Relaxed surfaces of Ta5W4B2 (Cmmm)

Miller indices refer to the conventional cell with roughly a = 3.2 Å, b = 31.3 Å, c = 3.2 Å. A slab's termination, or an adsorbate's site, needn't be the most stable one. Unless it was free, the lattice is the bulk crystal's, which may come from another functional.

A (010) slab (2 B, 5 Ta and 4 W atoms), relaxed in r2SCAN with the first 4 atoms held:
11
Lattice="3.1861 0 0 0 3.2355 0 0 0 28.8652" pbc="T T F"
Ta 0 1.618 11.813
W 1.593 0 13.424
W 0 1.618 14.968
Ta 1.593 0 16.614
Ta 0 0 7.5
B 1.593 1.618 8.208
B 0 1.618 9.226
Ta 1.593 0 10.009
W 0 1.618 18.261
W 1.593 0 19.833
Ta 0 1.618 21.334

A (010) slab (2 B, 5 Ta and 4 W atoms), relaxed in r2SCAN:
11
Lattice="3.1861 0 0 0 3.2355 0 0 0 29.6076" pbc="T T F"
B 0 1.618 7.701
Ta 1.593 0 8.131
Ta 0 1.618 10.038
W 1.593 0 11.618
W 0 1.618 13.162
Ta 1.593 0 14.804
W 0 1.618 16.446
W 1.593 0 17.99
Ta 0 1.618 19.57
Ta 1.593 0 21.476
B 0 1.618 21.906

A (111) slab (10 B, 25 Ta and 20 W atoms), relaxed in r2SCAN:
55
Lattice="4.5409 0 0 1.1178 15.7865 0 0 0 25.0146" pbc="T T F"
B 1.056 8.701 7.549
Ta 3.303 9.391 7.628
Ta 1.085 11.168 7.622
W 3.388 12.785 7.873
Ta 2.295 0.158 7.994
W 1.135 14.284 7.974
W 4.56 1.801 8.188
Ta 4.526 4.93 8.232
W 2.282 3.305 8.266
B 4.513 7.482 8.294
Ta 2.232 6.782 8.474
B 3.354 8.475 9.764
Ta 1.097 9.236 9.825
Ta 3.373 10.989 9.916
W 1.124 12.593 10.039
W 3.406 14.142 10.146
Ta 1.144 15.784 10.249
W 2.297 1.641 10.349
W 4.565 3.201 10.44
Ta 2.286 4.815 10.525
Ta 4.545 6.583 10.671
B 2.272 7.352 10.754
B 1.137 8.285 12.007
Ta 3.408 9.062 12.072
Ta 1.142 10.824 12.205
W 3.415 12.426 12.31
W 1.149 13.976 12.403
Ta 3.423 15.623 12.507
W 4.58 1.484 12.612
W 2.313 3.034 12.705
Ta 4.586 4.636 12.809
Ta 2.32 6.398 12.943
B 4.592 7.175 13.008
B 3.456 8.108 14.26
Ta 1.184 8.877 14.343
Ta 3.443 10.645 14.49
W 1.164 12.259 14.575
W 3.431 13.819 14.666
Ta 1.161 15.463 14.766
W 2.322 1.318 14.868
W 4.604 2.867 14.976
Ta 2.355 4.471 15.098
Ta 4.632 6.224 15.19
B 2.374 6.985 15.251
Ta 3.497 8.678 16.54
B 1.216 7.978 16.72
W 3.446 12.155 16.748
Ta 1.203 10.53 16.782
W 1.168 13.659 16.827
W 4.593 1.176 17.04
Ta 3.433 15.302 17.02
W 2.34 2.675 17.142
Ta 4.644 4.292 17.393
Ta 2.426 6.069 17.387
B 4.673 6.759 17.465

A (101) slab (20 B, 50 Ta and 40 W atoms), relaxed in r2SCAN:
110
Lattice="4.5409 0 0 0 31.4912 0 0 0 25.1157" pbc="T T F"
B 3.362 8.527 7.55
Ta 3.385 10.99 7.47
Ta 1.168 15.746 7.546
Ta 3.385 20.501 7.47
B 3.362 22.964 7.55
Ta 1.067 9.221 7.586
W 1.145 12.609 7.627
W 3.431 14.105 7.644
W 3.431 17.386 7.644
W 1.145 18.882 7.627
Ta 1.067 22.271 7.586
B 2.278 7.358 8.373
B 2.278 24.133 8.373
Ta 0.07 0 8.516
Ta 2.295 4.805 8.46
Ta 2.295 26.687 8.46
W 2.334 1.666 8.596
W 0.055 3.177 8.59
Ta 4.538 6.669 8.592
Ta 4.538 24.822 8.592
W 0.055 28.314 8.59
W 2.334 29.825 8.596
B 1.119 8.44 9.773
Ta 3.401 9.203 9.788
Ta 1.135 10.956 9.776
W 3.423 12.559 9.806
W 1.161 14.109 9.822
Ta 3.439 15.746 9.823
W 1.161 17.382 9.822
W 3.423 18.932 9.806
Ta 1.135 20.535 9.776
Ta 3.401 22.288 9.788
B 1.119 23.051 9.773
Ta 2.343 0 10.763
W 0.072 1.652 10.762
W 2.336 3.217 10.761
Ta 0.054 4.835 10.753
Ta 2.311 6.61 10.796
B 0.038 7.382 10.832
B 0.038 24.109 10.832
Ta 2.311 24.882 10.796
Ta 0.054 26.656 10.753
W 2.336 28.274 10.761
W 0.072 29.839 10.762
B 3.441 8.394 12.024
Ta 1.171 9.174 12.04
Ta 1.171 22.317 12.04
B 3.441 23.097 12.024
Ta 3.444 10.94 12.073
W 1.173 12.543 12.084
W 3.444 14.096 12.088
Ta 1.175 15.746 12.09
W 3.444 17.395 12.088
W 1.173 18.948 12.084
Ta 3.444 20.551 12.073
Ta 0.083 0 13.026
W 2.354 1.65 13.028
W 0.085 3.202 13.032
Ta 2.354 4.806 13.043
Ta 2.354 26.686 13.043
W 0.085 28.289 13.032
W 2.354 29.842 13.028
Ta 0.087 6.572 13.075
B 2.357 7.351 13.092
B 2.357 24.14 13.092
Ta 0.087 24.919 13.075
B 1.219 8.364 14.284
Ta 3.487 9.136 14.32
Ta 3.487 22.355 14.32
B 1.219 23.128 14.284
Ta 1.203 10.911 14.363
W 3.462 12.529 14.355
W 1.186 14.093 14.354
Ta 3.456 15.746 14.353
W 1.186 17.398 14.354
W 3.462 18.963 14.355
Ta 1.203 20.581 14.363
Ta 2.36 0 15.292
W 0.096 1.637 15.293
W 2.376 3.186 15.31
Ta 0.123 4.79 15.339
Ta 2.397 6.543 15.328
B 0.139 7.305 15.342
B 0.139 24.186 15.342
Ta 2.397 24.948 15.328
Ta 0.123 26.701 15.339
W 2.376 28.305 15.31
W 0.096 29.854 15.293
Ta 1.26 9.076 16.524
W 1.202 12.568 16.525
W 3.464 14.08 16.519
W 3.464 17.411 16.519
W 1.202 18.923 16.525
Ta 1.26 22.415 16.524
Ta 1.188 15.746 16.6
B 3.52 8.388 16.743
Ta 3.503 10.941 16.656
Ta 3.503 20.55 16.656
B 3.52 23.103 16.743
W 2.367 1.641 17.472
W 0.112 3.137 17.489
Ta 0.19 6.525 17.53
Ta 0.19 24.966 17.53
W 0.112 28.355 17.489
W 2.367 29.851 17.472
Ta 0.09 0 17.569
Ta 2.413 4.756 17.646
B 2.436 7.219 17.566
B 2.436 24.273 17.566
Ta 2.413 26.736 17.646

A (0 10 1) slab (10 B, 25 Ta and 20 W atoms), relaxed in r2SCAN:
55
Lattice="3.1861 0 0 -1.593 22.575 0 0 0 24.6705" pbc="T T F"
B 0 4.679 7.531
Ta 0 2.187 7.655
Ta 0 22.354 7.704
B 1.593 3.965 7.941
Ta 0 8.888 7.852
Ta 1.593 15.639 7.903
W 0 17.95 7.909
W 1.593 20.097 7.892
Ta 1.593 6.378 7.994
W 1.593 11.152 8.012
W 0 13.33 8.018
B 0 7.039 9.643
Ta 1.593 2.179 9.928
Ta 0 4.596 9.853
W 1.593 22.455 9.998
Ta 1.593 17.931 10.139
W 0 20.237 10.052
Ta 1.593 8.73 10.244
Ta 0 11.123 10.197
W 1.593 13.422 10.186
W 0 15.64 10.177
B 1.593 6.297 10.372
B 0 9.337 11.973
Ta 0 6.916 12.083
W 0 2.217 12.23
Ta 1.593 4.503 12.208
W 0 22.568 12.236
Ta 1.593 20.256 12.335
W 1.593 15.721 12.441
W 0 17.945 12.434
Ta 0 13.435 12.463
Ta 1.593 11.022 12.588
B 1.593 8.601 12.697
B 0 11.64 14.298
Ta 0 9.207 14.426
Ta 0 0.007 14.532
W 1.593 2.298 14.493
W 0 4.516 14.485
Ta 1.593 6.815 14.474
W 0 20.276 14.618
Ta 0 15.758 14.743
W 1.593 18.057 14.673
Ta 1.593 13.342 14.818
B 1.593 10.899 15.027
W 1.593 4.608 16.653
W 0 6.786 16.659
Ta 0 11.56 16.676
B 0 13.973 16.73
Ta 0 2.299 16.767
Ta 1.593 9.05 16.818
W 1.593 20.416 16.778
W 0 22.562 16.762
Ta 1.593 15.75 17.015
Ta 0 18.159 16.967
B 1.593 13.259 17.14

A (131) slab (20 B, 50 Ta and 40 W atoms), relaxed in r2SCAN:
110
Lattice="4.5409 0 0 2.1657 32.2192 0 0 0 25.9943" pbc="T T F"
Ta 0.075 0.114 7.712
W 2.336 1.697 7.973
W 5.686 17.893 8.007
W 4.593 3.123 8.238
B 3.357 8.499 8.214
W 3.413 19.299 8.233
B 2.177 24.643 8.223
Ta 2.292 4.736 8.397
Ta 1.065 9.161 8.388
Ta 5.654 20.849 8.415
Ta 4.429 25.289 8.397
Ta 3.383 10.909 8.604
Ta 2.2 27.058 8.649
B 2.276 7.19 8.796
B 5.648 23.317 8.765
Ta 4.539 6.475 8.873
Ta 3.364 22.626 8.878
W 1.144 12.489 9.086
W 4.496 28.61 9.105
W 3.432 13.951 9.365
W 2.239 30.082 9.404
Ta 1.161 15.598 9.629
Ta 4.511 31.694 9.614
W 3.427 17.235 9.916
W 4.614 1.125 10.065
W 5.692 18.777 10.328
W 2.337 2.659 10.359
B 1.117 7.974 10.381
B 4.47 24.103 10.395
Ta 3.4 8.716 10.541
Ta 3.41 20.363 10.635
Ta 2.211 24.841 10.555
Ta 4.593 4.25 10.662
Ta 1.134 10.442 10.864
Ta 4.488 26.565 10.896
Ta 2.308 5.97 11.031
Ta 5.664 22.096 11.027
B 4.575 6.724 11.212
W 3.422 12.02 11.198
B 3.393 22.843 11.209
W 2.232 28.126 11.244
W 1.161 13.54 11.513
W 4.512 29.633 11.574
Ta 3.438 15.149 11.833
Ta 2.247 31.243 11.922
W 1.168 16.756 12.182
W 2.353 0.642 12.258
W 3.44 18.278 12.518
W 4.627 2.173 12.579
B 3.444 7.476 12.576
B 2.256 23.59 12.582
Ta 1.173 8.235 12.742
Ta 4.524 24.344 12.752
Ta 2.353 3.753 12.896
Ta 5.709 19.862 12.869
Ta 3.445 9.958 13.098
Ta 2.255 26.068 13.125
Ta 3.44 21.585 13.242
Ta 4.625 5.475 13.252
B 2.354 6.234 13.419
W 1.172 11.537 13.415
B 5.708 22.34 13.412
W 4.524 27.651 13.476
W 3.445 13.068 13.736
W 2.255 29.174 13.812
Ta 1.176 14.686 14.072
Ta 4.526 30.781 14.162
W 3.452 16.297 14.421
W 0.097 0.17 14.482
W 2.377 1.691 14.797
B 1.223 6.987 14.783
W 5.732 17.804 14.75
B 4.571 23.087 14.785
Ta 3.49 7.74 14.964
Ta 2.3 23.834 14.968
Ta 4.664 3.269 15.131
Ta 3.476 19.364 15.099
Ta 1.205 9.46 15.332
Ta 5.753 21.088 15.439
Ta 4.554 25.566 15.359
Ta 2.399 4.994 15.453
B 4.681 5.737 15.613
W 3.461 11.051 15.635
B 3.494 21.827 15.599
W 2.272 27.153 15.666
W 1.184 12.585 15.929
W 4.537 28.695 16.078
Ta 3.453 14.235 16.381
Ta 2.262 30.332 16.365
W 1.184 15.848 16.59
W 4.532 31.979 16.629
W 0.113 1.222 16.908
W 3.468 17.319 16.889
Ta 1.259 7.236 17.121
Ta 4.6 23.304 17.116
B 3.522 6.52 17.199
B 2.316 22.613 17.229
Ta 5.764 18.871 17.345
Ta 2.415 2.802 17.39
Ta 4.733 4.549 17.606
Ta 3.506 8.974 17.598
Ta 3.535 20.641 17.597
Ta 2.31 25.081 17.579
B 2.441 5.211 17.78
W 1.205 10.587 17.757
B 5.787 21.287 17.771
W 4.551 26.631 17.761
W 3.462 12.014 18.021
W 2.278 28.037 17.987
Ta 1.182 13.596 18.282

A (170) slab (8 B, 20 Ta and 16 W atoms), relaxed in r2SCAN:
44
Lattice="3.2355 0 0 0 19.2944 0 0 0 25.493" pbc="T T F"
Ta 0 18.213 7.602
Ta 1.618 15.89 7.738
W 0 13.647 8.229
B 1.618 0.244 8.554
W 1.618 11.528 8.616
Ta 0 9.248 8.893
W 1.618 7.004 9.293
B 1.618 17.901 9.271
W 0 4.886 9.625
Ta 1.618 2.617 9.8
Ta 0 16.404 10.075
Ta 0 0.19 10.2
Ta 1.618 14.052 10.356
W 0 11.809 10.76
W 1.618 9.642 11.14
B 1.618 17.892 11.107
Ta 0 7.397 11.465
W 1.618 5.112 11.767
B 1.618 16.122 11.826
W 0 2.929 12.085
Ta 1.618 0.707 12.511
Ta 0 14.565 12.671
Ta 0 17.619 12.822
Ta 1.618 12.183 12.981
W 0 9.961 13.408
W 1.618 7.778 13.726
B 1.618 16.063 13.667
Ta 0 5.493 14.028
W 1.618 3.247 14.353
B 1.618 14.292 14.386
W 0 1.081 14.733
Ta 1.618 18.133 15.137
Ta 0 12.7 15.293
Ta 0 15.78 15.418
Ta 1.618 10.273 15.693
W 0 8.004 15.868
W 1.618 5.886 16.2
B 1.618 14.284 16.222
Ta 0 3.642 16.6
W 1.618 1.362 16.877
B 1.618 12.645 16.939
W 0 18.537 17.264
Ta 1.618 16.294 17.755
Ta 0 13.971 17.891

A (151) slab (10 B, 25 Ta and 20 W atoms), relaxed in r2SCAN:
55
Lattice="4.5409 0 0 1.0479 16.7372 0 0 0 26.6986" pbc="T T F"
Ta 0.975 14.744 7.671
W 3.258 16.233 8.156
W 4.484 0.82 8.667
B 3.19 11.356 8.872
Ta 2.217 2.393 9.097
Ta 0.921 12.068 9.066
Ta 4.345 9.35 9.279
B 2.096 10.106 9.448
Ta 3.225 13.759 9.435
W 4.489 3.869 9.745
W 2.204 5.272 10.196
W 0.982 15.299 10.151
W 2.217 0.026 10.675
Ta 4.459 6.809 10.667
B 0.993 10.619 10.902
Ta 4.494 1.567 11.244
Ta 2.165 8.516 11.227
Ta 3.265 11.351 11.193
B 4.432 9.248 11.56
Ta 0.987 12.996 11.717
W 2.225 3.103 11.782
W 4.495 4.571 12.294
W 3.269 14.499 12.257
Ta 2.218 6.069 12.795
W 1.007 15.964 12.794
B 3.305 9.805 12.999
Ta 2.236 0.77 13.349
Ta 1.032 10.539 13.277
Ta 4.487 7.737 13.421
B 2.214 8.472 13.7
W 4.512 2.312 13.904
Ta 3.301 12.208 13.903
W 2.25 3.778 14.442
W 1.024 13.706 14.405
W 3.294 15.173 14.917
Ta 4.532 5.28 14.982
B 1.087 9.029 15.138
Ta 2.253 6.925 15.506
Ta 3.354 9.76 15.471
Ta 5.566 16.71 15.455
B 4.526 7.658 15.797
W 2.254 1.514 16.023
Ta 1.06 11.468 16.031
W 4.537 2.978 16.547
W 3.315 13.005 16.503
W 1.029 14.408 16.953
Ta 2.294 4.517 17.263
B 3.423 8.171 17.25
Ta 1.174 8.927 17.419
Ta 4.598 6.209 17.633
Ta 3.302 15.884 17.601
B 2.329 6.921 17.826
W 4.528 0.72 18.032
W 2.261 2.044 18.543
Ta 4.544 3.533 19.028

A (130) slab (8 B, 20 Ta and 16 W atoms), relaxed in r2SCAN:
44
Lattice="3.2355 0 0 0 16.4549 0 0 0 26.3208" pbc="T T F"
Ta 0 9.137 7.596
W 1.618 3.92 7.772
W 0 15.25 7.863
B 1.618 10.669 8.115
Ta 1.618 6.937 8.37
Ta 0 1.895 8.544
Ta 1.618 13.263 8.614
B 1.618 9.301 9.272
W 0 4.921 9.521
W 1.618 16.275 9.617
Ta 0 11.107 9.703
Ta 0 8.136 10.509
W 1.618 2.958 10.609
W 0 14.315 10.703
B 1.618 9.864 11.047
Ta 1.618 5.986 11.516
Ta 0 0.927 11.643
Ta 1.618 12.329 11.753
B 1.618 8.426 12.262
W 0 3.982 12.567
W 1.618 15.35 12.665
Ta 0 10.164 12.76
Ta 0 7.217 13.561
W 1.618 2.03 13.656
W 0 13.398 13.754
B 1.618 8.954 14.059
Ta 1.618 5.051 14.568
Ta 0 -0.001 14.678
Ta 1.618 11.394 14.804
B 1.618 7.516 15.274
W 0 3.065 15.618
W 1.618 14.423 15.712
Ta 0 9.244 15.812
Ta 0 6.273 16.618
W 1.618 1.105 16.704
W 0 12.459 16.799
B 1.618 8.079 17.049
Ta 1.618 4.117 17.707
Ta 0 15.485 17.777
Ta 1.618 10.443 17.95
B 1.618 6.711 18.205
W 0 2.131 18.457
W 1.618 13.46 18.549
Ta 0 8.243 18.725

A (150) slab (8 B, 20 Ta and 16 W atoms), relaxed in r2SCAN with the first 18 atoms held:
44
Lattice="3.2355 0 0 0 17.6456 0 0 0 26.8226" pbc="T T F"
Ta 0 8.749 11.099
W 1.618 16.896 11.65
Ta 1.618 6.441 11.717
B 1.618 10.365 11.916
W 0 4.285 12.411
W 0 14.799 12.375
B 1.618 8.719 12.869
W 1.618 2.188 13.136
Ta 1.618 12.642 13.069
Ta 0 10.335 13.687
Ta 0 0 13.814
Ta 0 7.311 13.942
W 1.618 15.458 14.493
Ta 1.618 5.003 14.56
B 1.618 8.926 14.759
W 0 13.361 15.218
W 0 2.846 15.254
B 1.618 7.281 15.712
W 1.618 5.072 7.711
Ta 0 2.893 8.175
Ta 0 10.261 8.406
Ta 1.618 7.959 8.776
W 1.618 0.724 8.887
B 1.618 11.677 9.198
W 0 5.757 9.579
W 0 16.326 9.579
B 1.618 10.119 10.087
Ta 1.618 14.133 10.103
W 1.618 3.618 10.311
Ta 0 11.823 10.838
Ta 0 1.44 10.981
Ta 1.618 11.188 15.916
W 1.618 0.729 15.977
Ta 0 8.895 16.519
Ta 0 16.156 16.728
Ta 0 5.835 16.807
W 1.618 13.933 17.294
Ta 1.618 3.518 17.499
B 1.618 7.526 17.529
W 0 1.425 17.888
W 0 11.88 17.973
B 1.618 6.001 18.452
Ta 1.618 9.731 18.756
Ta 0 7.441 19.214

A (061) slab (8 B, 20 Ta and 16 W atoms), relaxed in r2SCAN with the first 16 atoms held:
44
Lattice="3.1861 0 0 -1.593 18.497 0 0 0 25.7306" pbc="T T F"
B 1.593 5.411 10.99
W 0 17.352 11.231
Ta 1.593 7.801 11.417
W 0 1.018 11.798
Ta 0 10.166 11.86
Ta 1.593 3.238 12.329
W 1.593 12.386 12.391
Ta 0 5.602 12.772
W 0 14.549 12.958
B 0 7.992 13.199
Ta 1.593 16.799 13.472
B 1.593 7.109 13.744
W 1.593 0.552 13.985
Ta 1.593 9.499 14.171
W 0 2.715 14.552
Ta 0 11.863 14.614
W -0.001 11.243 7.727
B 0 4.569 7.921
Ta 1.593 13.445 8.037
B 1.593 3.857 8.311
W 0 15.668 8.583
Ta 1.593 6.094 8.651
Ta 0 8.504 9.061
W 1.593 17.758 9.104
Ta 1.593 1.446 9.506
W 1.593 10.704 9.676
Ta 0 3.829 10.048
W 0 12.891 10.238
B 0 6.291 10.422
Ta 1.593 15.12 10.747
Ta 1.593 4.961 15.079
W 1.593 14.069 15.12
Ta 0 7.322 15.528
W 0 16.251 15.666
B 0 9.708 15.954
Ta 0 0.045 16.283
B 1.593 8.813 16.49
W 1.592 2.317 16.672
Ta 1.593 11.203 16.917
W 0 4.435 17.195
Ta 0 13.608 17.397
W 1.595 15.717 17.629
Ta 1.593 6.686 17.82
Ta 0 8.995 18.172

A (041) slab (8 B, 20 Ta and 16 W atoms), relaxed in r2SCAN with the first 16 atoms held:
44
Lattice="3.1861 0 0 -1.593 17.0234 0 0 0 26.7839" pbc="T T F"
Ta 1.593 6.285 11.326
Ta 0 1.23 11.655
Ta 0 13.198 11.984
Ta 0 8.547 12.146
W 1.593 3.368 12.526
W 1.593 15.303 12.868
B 0 10.837 12.954
B 1.593 9.876 13.349
W 0 5.41 13.435
W 1.593 0.322 13.777
Ta 1.593 12.166 14.157
Ta 1.593 7.515 14.319
Ta 0 2.46 14.648
Ta 0 14.428 14.976
Ta 0 9.777 15.139
W 1.593 4.597 15.518
W 0 3.001 7.722
W 0 14.877 8.046
Ta 1.593 5.025 8.299
Ta 1.593 9.649 8.265
Ta 1.593 16.976 8.635
Ta 0 11.898 8.908
Ta 0 7.321 9.16
W 1.593 2.138 9.566
W 1.593 14.048 9.897
B 0 9.619 9.958
B 1.593 8.635 10.358
W 0 4.197 10.472
W 0 16.123 10.8
Ta 1.593 10.929 11.151
W 1.593 16.533 15.849
B 0 12.054 15.974
W 0 6.644 16.401
B 1.593 11.105 16.375
W 1.593 1.569 16.747
Ta 1.593 13.473 17.144
Ta 1.593 8.7 17.354
Ta 0 3.721 17.666
Ta 0 15.734 18.02
Ta 0 11.021 18.156
W 1.593 5.805 18.278
W 0 0.723 18.634
B 0 13.178 18.865
B 1.593 12.412 19.129
